Relaxed point defects in KSn2Ge3 (Cmcm)

Each is one defect in a periodic cell, named by the atoms that it adds and removes. Nearby atoms may have rearranged, and its site needn't be the most stable one. Unless it was free, the lattice is the bulk crystal's, which may come from another functional.

P in place of one K atom (Ge36K11PSn24), relaxed in r2SCAN:
72
Lattice="0 10.9112 0 0 10.9112 11.6875 15.7195 21.8224 0" pbc="T T T"
K 7.89 16.368 0.008
Sn 2.143 7.828 0.699
Ge 3.419 11.915 0.733
Sn 5.779 13.333 0.683
Ge 11.24 17.429 0.742
Ge 12.42 22.873 0.725
Sn 10.033 24.269 0.68
Sn 13.633 29.69 0.695
Ge 4.514 17.379 0.751
Sn 7.873 20.488 0.932
Sn 0.135 3.959 1.04
P 0.028 5.679 2.922
Ge 1.303 9.089 2.922
K 4.903 9.563 2.922
Ge 2.132 11.483 2.922
Ge 0.079 12.905 2.922
Ge 6.624 14.568 2.922
Ge 5.793 16.958 2.922
Ge 9.918 17.024 2.922
Ge 7.848 18.493 2.922
K 10.851 20.563 2.922
Ge 13.707 22.418 2.922
Ge 9.138 25.507 2.922
K 12.718 25.983 2.922
Ge 14.503 30.927 2.922
Sn 0.135 14.87 4.804
Sn 7.873 20.488 4.912
Sn 2.143 7.828 5.144
Ge 3.419 11.915 5.111
Ge 4.514 17.379 5.093
Ge 12.42 22.873 5.119
Ge 11.24 28.34 5.102
Sn 13.633 29.69 5.149
Sn 5.779 13.333 5.161
Sn 10.033 24.269 5.164
K 7.89 27.279 5.836
K 0.053 10.869 5.865
Sn 2.267 13.927 6.509
Sn 5.753 19.347 6.504
Sn 10.014 30.306 6.516
Sn 13.62 35.806 6.501
Ge 4.591 15.32 6.571
Ge 3.377 20.731 6.569
Ge 11.24 26.254 6.571
Ge 12.411 31.682 6.574
Sn 0.022 6.729 6.768
Sn 7.914 23.133 6.754
Ge 0.038 8.72 8.766
Ge 1.326 12.725 8.766
K 3.025 17.623 8.766
Ge 6.636 18.145 8.766
Ge 2.094 21.177 8.766
K 4.993 22.979 8.766
Ge 7.905 25.11 8.766
Ge 5.868 26.624 8.766
Ge 9.935 26.634 8.766
K 12.751 28.575 8.766
Ge 9.148 29.063 8.766
Ge 13.712 32.109 8.766
K 10.854 33.979 8.766
Ge 14.509 34.566 8.766
Sn 0.022 17.64 10.763
Sn 7.914 23.133 10.777
Sn 2.267 13.927 11.022
Sn 5.753 19.347 11.027
Ge 3.377 20.731 10.962
Ge 4.591 26.231 10.96
Ge 11.24 26.254 10.961
Sn 10.014 30.306 11.015
Ge 12.411 31.682 10.957
Sn 13.62 35.806 11.03
K 0.053 21.78 11.666

P in place of one Sn atom (Ge36K12PSn23), relaxed in r2SCAN:
72
Lattice="0 10.9112 0 0 10.9112 11.6875 15.7195 21.8224 0" pbc="T T T"
K 0.002 10.869 0.014
K 7.863 16.388 -0.001
Sn 2.126 7.881 0.667
Ge 3.361 11.956 0.735
Sn 5.71 13.396 0.657
Ge 4.539 17.444 0.74
Ge 11.186 17.445 0.739
Ge 12.367 22.869 0.735
Sn 10.017 24.308 0.659
Sn 13.599 29.703 0.668
Sn 7.862 20.533 0.922
P 0.005 3.519 0.959
K 2.788 15.305 2.801
K 12.941 26.219 2.798
Ge 1.263 9.135 2.917
K 4.885 9.625 2.92
Ge 2.076 11.558 2.913
Ge 0.004 13.063 2.934
Ge 6.598 14.59 2.925
Ge 5.816 17.012 2.934
Ge 9.911 17.013 2.934
Ge 7.863 18.524 2.915
K 10.84 20.543 2.919
Ge 13.652 22.469 2.913
Ge 9.128 25.503 2.925
Ge 14.464 30.958 2.918
Sn 7.862 20.514 4.901
Sn 0.004 15.075 4.964
Ge 3.355 11.97 5.112
Ge 4.497 17.408 5.117
Ge 12.372 22.882 5.112
Ge 11.229 28.319 5.117
Sn 2.134 7.913 5.175
Sn 5.732 13.365 5.178
Sn 9.995 24.276 5.176
Sn 13.591 29.735 5.175
K 7.863 16.379 5.843
K 0.002 10.886 5.863
Sn 2.134 13.931 6.534
Sn 5.735 19.391 6.5
Sn 9.991 30.302 6.498
Sn 13.593 35.754 6.533
Ge 4.508 15.332 6.591
Ge 3.368 20.793 6.575
Ge 11.217 26.243 6.591
Ge 12.357 31.704 6.575
Sn 0.003 6.794 6.766
Sn 7.865 23.133 6.764
Ge 0.003 8.706 8.814
Ge 1.25 12.669 8.78
K 2.985 17.634 8.76
Ge 6.606 18.166 8.754
Ge 2.048 21.152 8.771
K 4.89 23.095 8.769
Ge 7.863 25.138 8.751
Ge 5.817 26.653 8.782
Ge 9.907 26.654 8.782
K 12.744 28.537 8.761
Ge 9.12 29.079 8.754
Ge 13.676 32.062 8.771
K 10.843 34.016 8.771
Ge 14.476 34.491 8.78
Sn 0.003 17.592 10.774
Sn 7.865 23.178 10.765
Sn 5.746 19.408 11.002
Ge 3.358 20.772 10.955
Ge 4.459 26.282 10.97
Ge 11.266 26.282 10.97
Sn 9.98 30.32 11.002
Ge 12.368 31.684 10.956
Sn 2.036 13.916 11.072
Sn 13.693 35.741 11.072

P in place of one Ge atom (Ge35K12PSn24), relaxed in r2SCAN:
72
Lattice="0 10.9112 0 0 10.9112 11.6875 15.7195 21.8224 0" pbc="T T T"
K 0.003 0.008 0.004
K 7.863 16.369 0.002
Sn 2.146 7.923 0.679
Ge 3.354 11.965 0.727
Sn 5.731 13.362 0.67
Ge 4.502 17.413 0.737
Ge 11.225 17.413 0.737
Ge 12.373 22.876 0.727
Sn 9.996 24.273 0.67
Sn 13.58 29.746 0.679
Sn 0.004 4.144 0.947
Sn 7.863 20.506 0.926
Ge 1.256 9.15 2.924
K 4.885 9.664 2.923
Ge 2.015 11.593 2.924
P 0.003 12.964 2.923
Ge 6.605 14.594 2.923
K 3.008 15.077 2.922
Ge 5.814 17.02 2.923
Ge 9.912 17.02 2.923
Ge 7.863 18.526 2.923
K 10.841 20.578 2.923
Ge 13.711 22.503 2.924
Ge 9.121 25.505 2.923
K 12.719 25.988 2.922
Ge 14.471 30.972 2.924
Sn 0.004 15.05 4.893
Sn 7.863 20.506 4.921
Ge 3.354 11.964 5.12
Ge 4.501 17.412 5.109
Ge 12.372 22.875 5.12
Ge 11.225 28.324 5.109
Sn 2.145 7.922 5.169
Sn 5.731 13.362 5.176
Sn 9.996 24.273 5.176
Sn 13.581 29.745 5.169
K 0.003 10.918 5.843
K 7.863 27.28 5.844
Sn 2.124 13.925 6.523
Sn 5.738 19.375 6.515
Sn 9.989 30.287 6.515
Sn 13.602 35.748 6.523
Ge 4.494 15.333 6.574
Ge 3.375 20.79 6.583
Ge 11.232 26.245 6.574
Ge 12.351 31.701 6.583
Sn 0.003 6.778 6.719
Sn 7.863 23.144 6.772
Ge 0.003 8.684 8.766
Ge 1.258 12.657 8.767
K 2.98 17.619 8.767
Ge 6.605 18.145 8.767
Ge 2.059 21.138 8.767
K 4.88 23.108 8.766
Ge 7.863 25.134 8.767
Ge 5.808 26.634 8.767
Ge 9.918 26.634 8.767
K 12.746 28.531 8.768
Ge 9.121 29.056 8.767
Ge 13.668 32.049 8.767
K 10.847 34.02 8.766
Ge 14.468 34.48 8.767
Sn 0.003 17.693 10.816
Sn 7.863 23.144 10.762
Sn 2.125 13.926 11.01
Sn 5.738 19.376 11.019
Ge 3.375 20.791 10.952
Ge 4.495 26.244 10.96
Ge 11.232 26.245 10.96
Sn 9.989 30.287 11.019
Ge 12.351 31.702 10.952
Sn 13.602 35.749 11.01
